Relaxed structures: Pm-3m CsAu(110) on P63/mmc MoTe2(0001)

5 cells of CsAu(110) on 12 of MoTe2(0001), with [1-10] along [1-100]; the film is strained by +3.2% and +1.1% in the plane and −1.0% along its normal. The learned potential PET-MAD placed the film on the substrate, for up to three pairs of terminations. DFT then relaxed up to 6 Å on each side of the interface, with the rest of the substrate held and the rest of the film rigid, and the same atoms of each slab alone.

The interface (40 Au, 40 Cs, 48 Mo and 96 Te atoms), relaxed in r2SCAN+rVV10:
224
Lattice="0 6.1415 0 -21.2749 0 0 0 0 64" pbc="T T F"
Te -19.507 1.024 7.648
Te -15.961 1.024 7.648
Te -12.415 1.024 7.648
Te -8.87 1.024 7.648
Te -5.324 1.024 7.648
Te -1.778 1.024 7.648
Te -17.734 4.094 7.648
Te -14.188 4.094 7.648
Te -10.642 4.094 7.648
Te -7.097 4.094 7.648
Te -3.551 4.094 7.648
Te -0.005 4.094 7.648
Mo -17.736 2.048 9.438
Mo -14.19 2.048 9.438
Mo -10.644 2.048 9.438
Mo -7.099 2.048 9.438
Mo -3.553 2.048 9.438
Mo -0.007 2.048 9.438
Mo -19.509 5.119 9.438
Mo -15.963 5.119 9.438
Mo -12.417 5.119 9.438
Mo -8.871 5.119 9.438
Mo -5.326 5.119 9.438
Mo -1.78 5.119 9.438
Te -19.508 1.024 11.232
Te -15.962 1.024 11.232
Te -12.416 1.024 11.232
Te -8.87 1.024 11.232
Te -5.325 1.024 11.232
Te -1.779 1.024 11.232
Te -17.735 4.094 11.232
Te -14.189 4.094 11.232
Te -10.643 4.094 11.232
Te -7.098 4.094 11.232
Te -3.552 4.094 11.232
Te -0.006 4.094 11.232
Te -17.729 2.047 14.709
Te -14.183 2.047 14.709
Te -10.637 2.047 14.709
Te -7.092 2.047 14.709
Te -3.546 2.047 14.709
Te 0 2.047 14.709
Te -19.502 5.118 14.709
Te -15.956 5.118 14.709
Te -12.41 5.118 14.709
Te -8.865 5.118 14.709
Te -5.319 5.118 14.709
Te -1.773 5.118 14.709
Mo -19.502 1.024 16.505
Mo -15.956 1.024 16.505
Mo -12.41 1.024 16.505
Mo -8.865 1.024 16.505
Mo -5.319 1.024 16.505
Mo -1.773 1.024 16.505
Mo -17.729 4.094 16.505
Mo -14.183 4.094 16.505
Mo -10.637 4.094 16.505
Mo -7.092 4.094 16.505
Mo -3.546 4.094 16.505
Mo 0 4.094 16.505
Te -17.729 2.047 18.3
Te -14.183 2.047 18.3
Te -10.637 2.047 18.3
Te -7.092 2.047 18.3
Te -3.546 2.047 18.3
Te 0 2.047 18.3
Te -19.502 5.118 18.3
Te -15.956 5.118 18.3
Te -12.41 5.118 18.3
Te -8.865 5.118 18.3
Te -5.319 5.118 18.3
Te -1.773 5.118 18.3
Te -19.502 1.024 21.829
Te -15.956 1.024 21.829
Te -12.41 1.024 21.829
Te -8.865 1.024 21.829
Te -5.319 1.024 21.829
Te -1.773 1.024 21.829
Te -17.729 4.094 21.829
Te -14.183 4.094 21.829
Te -10.637 4.094 21.829
Te -7.092 4.094 21.829
Te -3.546 4.094 21.829
Te 0 4.094 21.829
Mo -17.729 2.047 23.624
Mo -14.183 2.047 23.624
Mo -10.637 2.047 23.624
Mo -7.092 2.047 23.624
Mo -3.546 2.047 23.624
Mo 0 2.047 23.624
Mo -19.502 5.118 23.624
Mo -15.956 5.118 23.624
Mo -12.41 5.118 23.624
Mo -8.865 5.118 23.624
Mo -5.319 5.118 23.624
Mo -1.773 5.118 23.624
Te -19.502 1.024 25.42
Te -15.956 1.024 25.42
Te -12.41 1.024 25.42
Te -8.865 1.024 25.42
Te -5.319 1.024 25.42
Te -1.773 1.024 25.42
Te -17.729 4.094 25.42
Te -14.183 4.094 25.42
Te -10.637 4.094 25.42
Te -7.092 4.094 25.42
Te -3.546 4.094 25.42
Te 0 4.094 25.42
Te -17.732 2.046 28.923
Te -7.077 2.048 28.92
Te -3.532 2.029 28.945
Te 0.001 2.028 28.947
Te -14.18 2.069 28.907
Te -10.629 2.071 28.907
Te -19.508 5.114 28.928
Te -15.959 5.142 28.907
Te -8.85 5.144 28.906
Te -5.3 5.116 28.926
Te -1.765 5.102 28.942
Te -12.405 5.159 28.902
Mo -19.489 1.011 30.734
Mo -15.942 1.045 30.714
Mo -8.865 1.048 30.713
Mo -5.319 1.014 30.731
Mo -1.767 0.996 30.749
Mo -12.403 1.065 30.711
Mo -21.268 4.078 30.729
Mo -17.721 4.099 30.701
Mo -14.176 4.123 30.684
Mo -10.632 4.124 30.683
Mo -7.087 4.102 30.698
Mo -3.54 4.08 30.727
Te -21.264 2.017 32.53
Te -3.544 2.019 32.528
Te -17.718 2.05 32.509
Te -14.178 2.087 32.504
Te -10.63 2.089 32.504
Te -7.088 2.054 32.507
Te -19.476 5.107 32.52
Te -15.934 5.139 32.488
Te -8.871 5.141 32.486
Te -5.332 5.109 32.516
Te -1.767 5.091 32.542
Te -12.403 5.155 32.478
Au -10.307 0.442 35.54
Au -14.566 0.455 35.546
Au -6.032 0.633 35.569
Au -18.833 0.651 35.566
Au -1.8 0.757 35.559
Cs -12.438 3.498 35.841
Cs -20.971 3.808 35.841
Cs -3.895 3.798 35.843
Cs -16.722 3.633 35.856
Cs -8.151 3.613 35.854
Cs -12.433 0.521 38.59
Cs -16.693 0.58 38.599
Cs -8.179 0.575 38.595
Cs -20.951 0.656 38.597
Cs -3.919 0.658 38.602
Au -14.563 3.617 38.689
Au -10.306 3.613 38.688
Au -18.832 3.691 38.697
Au -6.04 3.691 38.696
Au -1.796 3.733 38.705
Au -18.817 0.605 41.568
Au -14.562 0.605 41.568
Au -10.307 0.605 41.568
Au -6.052 0.605 41.568
Au -1.797 0.605 41.568
Cs -20.945 3.676 41.568
Cs -16.69 3.676 41.568
Cs -12.435 3.676 41.568
Cs -8.18 3.676 41.568
Cs -3.925 3.676 41.568
Cs -20.945 0.605 44.515
Cs -16.69 0.605 44.515
Cs -12.435 0.605 44.515
Cs -8.18 0.605 44.515
Cs -3.925 0.605 44.515
Au -18.817 3.676 44.515
Au -14.562 3.676 44.515
Au -10.307 3.676 44.515
Au -6.052 3.676 44.515
Au -1.797 3.676 44.515
Au -18.817 0.605 47.461
Au -14.562 0.605 47.461
Au -10.307 0.605 47.461
Au -6.052 0.605 47.461
Au -1.797 0.605 47.461
Cs -20.945 3.676 47.461
Cs -16.69 3.676 47.461
Cs -12.435 3.676 47.461
Cs -8.18 3.676 47.461
Cs -3.925 3.676 47.461
Cs -20.945 0.605 50.407
Cs -16.69 0.605 50.407
Cs -12.435 0.605 50.407
Cs -8.18 0.605 50.407
Cs -3.925 0.605 50.407
Au -18.817 3.676 50.407
Au -14.562 3.676 50.407
Au -10.307 3.676 50.407
Au -6.052 3.676 50.407
Au -1.797 3.676 50.407
Cs -20.943 3.677 53.31
Cs -16.688 3.677 53.31
Cs -12.433 3.677 53.31
Cs -8.178 3.677 53.31
Cs -3.923 3.677 53.31
Au -18.823 0.606 53.396
Au -14.568 0.606 53.396
Au -10.313 0.606 53.396
Au -6.058 0.606 53.396
Au -1.803 0.606 53.396
Au -18.82 3.673 56.166
Au -14.564 3.673 56.166
Au -10.309 3.673 56.166
Au -6.055 3.673 56.166
Au -1.8 3.673 56.166
Cs -20.942 0.604 56.319
Cs -16.687 0.604 56.319
Cs -12.432 0.604 56.319
Cs -8.177 0.604 56.319
Cs -3.922 0.604 56.319

The strained slab of Pm-3m CsAu(110) alone (40 Au and 40 Cs atoms), relaxed in r2SCAN+rVV10:
80
Lattice="0 6.1415 0 -21.2749 0 0 0 0 34.56" pbc="T T F"
Cs -12.428 3.68 6.941
Cs -3.917 3.689 6.946
Cs -20.94 3.702 6.958
Cs -16.688 3.684 6.969
Cs -8.177 3.682 6.969
Au -18.83 0.623 7.115
Au -14.565 0.616 7.109
Au -10.313 0.608 7.111
Au -6.047 0.6 7.107
Au -1.804 0.606 7.107
Au -18.821 3.681 9.885
Au -14.555 3.681 9.878
Au -10.315 3.684 9.88
Au -6.048 3.687 9.88
Au -1.804 3.68 9.88
Cs -20.955 0.604 9.969
Cs -16.687 0.608 9.964
Cs -12.434 0.605 9.969
Cs -8.172 0.615 9.96
Cs -3.923 0.617 9.965
Au -18.814 0.613 12.868
Au -14.559 0.613 12.868
Au -10.304 0.613 12.868
Au -6.049 0.613 12.868
Au -1.794 0.613 12.868
Cs -20.942 3.684 12.868
Cs -16.687 3.684 12.868
Cs -12.432 3.684 12.868
Cs -8.177 3.684 12.868
Cs -3.922 3.684 12.868
Cs -20.942 0.613 15.814
Cs -16.687 0.613 15.814
Cs -12.432 0.613 15.814
Cs -8.177 0.613 15.814
Cs -3.922 0.613 15.814
Au -18.814 3.684 15.814
Au -14.559 3.684 15.814
Au -10.304 3.684 15.814
Au -6.049 3.684 15.814
Au -1.794 3.684 15.814
Au -18.814 0.613 18.76
Au -14.559 0.613 18.76
Au -10.304 0.613 18.76
Au -6.049 0.613 18.76
Au -1.794 0.613 18.76
Cs -20.942 3.684 18.76
Cs -16.687 3.684 18.76
Cs -12.432 3.684 18.76
Cs -8.177 3.684 18.76
Cs -3.922 3.684 18.76
Cs -20.942 0.613 21.707
Cs -16.687 0.613 21.707
Cs -12.432 0.613 21.707
Cs -8.177 0.613 21.707
Cs -3.922 0.613 21.707
Au -18.814 3.684 21.707
Au -14.559 3.684 21.707
Au -10.304 3.684 21.707
Au -6.049 3.684 21.707
Au -1.794 3.684 21.707
Cs -20.941 3.685 24.61
Cs -16.686 3.685 24.61
Cs -12.431 3.685 24.61
Cs -8.175 3.685 24.61
Cs -3.92 3.685 24.61
Au -18.82 0.614 24.695
Au -14.565 0.614 24.695
Au -10.31 0.614 24.695
Au -6.055 0.614 24.695
Au -1.8 0.614 24.695
Au -18.817 3.681 27.466
Au -14.562 3.681 27.466
Au -10.307 3.681 27.466
Au -6.052 3.681 27.466
Au -1.797 3.681 27.466
Cs -20.939 0.612 27.619
Cs -16.684 0.612 27.619
Cs -12.429 0.612 27.619
Cs -8.174 0.612 27.619
Cs -3.919 0.612 27.619
